Relaxed surfaces of Cu2SnTe3 (Imm2)

Miller indices refer to the conventional cell with roughly a = 4.4 Å, b = 13.1 Å, c = 6.1 Å. A slab's termination, or an adsorbate's site, needn't be the most stable one. Unless it was free, the lattice is the bulk crystal's, which may come from another functional.

A (101) slab with OH added as an adsorbate (Cu4HOSn2Te6), relaxed in RPBE with the first 6 atoms held:
14
Lattice="3.8205 6.6338 0 -7.6696 0 0 0 0 18.9173" pbc="T T F"
Te -1.446 2.23 5.902
Te -1.195 6.502 5.902
Te 2.635 4.576 6.078
Sn 1.239 2.152 6.804
Cu -2.572 0.078 6.897
Cu -2.491 4.449 6.897
Te -2.509 4.256 9.597
Te 1.081 6.603 9.591
Te 1.306 2.275 9.842
Cu -3.841 2.178 10.134
Cu -0.044 4.408 10.134
Sn 3.719 6.488 10.596
O 3.575 6.494 12.613
H -3.291 6.129 13.023

A (101) slab with OH added as an adsorbate (Cu4HOSn2Te6), relaxed in RPBE with the first 6 atoms held:
14
Lattice="3.8205 6.6338 0 -7.6696 0 0 0 0 18.9173" pbc="T T F"
Te -1.446 2.23 5.902
Te -1.195 6.502 5.902
Te 2.635 4.576 6.078
Sn 1.239 2.152 6.804
Cu -2.572 0.078 6.897
Cu -2.491 4.449 6.897
Te -2.392 4.238 9.435
Te -2.681 0.032 9.628
Te -6.431 2.028 9.695
Cu 0.135 4.318 9.775
Cu -3.89 2.28 10.394
Sn -4.06 5.835 11.244
O -4.381 3.722 11.855
H -5.267 3.535 12.21

A (101) slab with O2H added as an adsorbate (Cu4HO2Sn2Te6), relaxed in RPBE with the first 6 atoms held:
15
Lattice="3.8205 6.6338 0 -7.6696 0 0 0 0 18.9173" pbc="T T F"
Te -1.446 2.23 5.902
Te -1.195 6.502 5.902
Te 2.635 4.576 6.078
Sn 1.239 2.152 6.804
Cu -2.572 0.078 6.897
Cu -2.491 4.449 6.897
Te -2.501 4.246 9.59
Te 1.087 6.605 9.598
Te 1.309 2.282 9.842
Cu -3.84 2.175 10.135
Cu -0.041 4.413 10.138
Sn -3.919 6.485 10.577
O -3.808 6.357 12.645
O -0.624 0.928 13.187
H -1.403 0.516 13.608

A (101) slab with O2H added as an adsorbate (Cu4HO2Sn2Te6), relaxed in RPBE with the first 6 atoms held:
15
Lattice="3.8205 6.6338 0 -7.6696 0 0 0 0 18.9173" pbc="T T F"
Sn 3.738 6.49 5.597
Cu -3.831 2.182 6.416
Cu -0.039 4.415 6.416
Te 1.351 2.345 6.696
Te -2.483 4.231 6.897
Te 1.056 6.609 6.897
Cu -2.63 0.084 9.546
Cu -2.448 4.398 9.539
Sn 1.192 2.072 9.618
Te -5.001 4.627 10.137
Te -1.447 2.205 10.597
Te -1.214 6.485 10.593
O 2.478 4.645 12.207
O -4.254 3.742 12.869
H -3.542 4.366 13.123
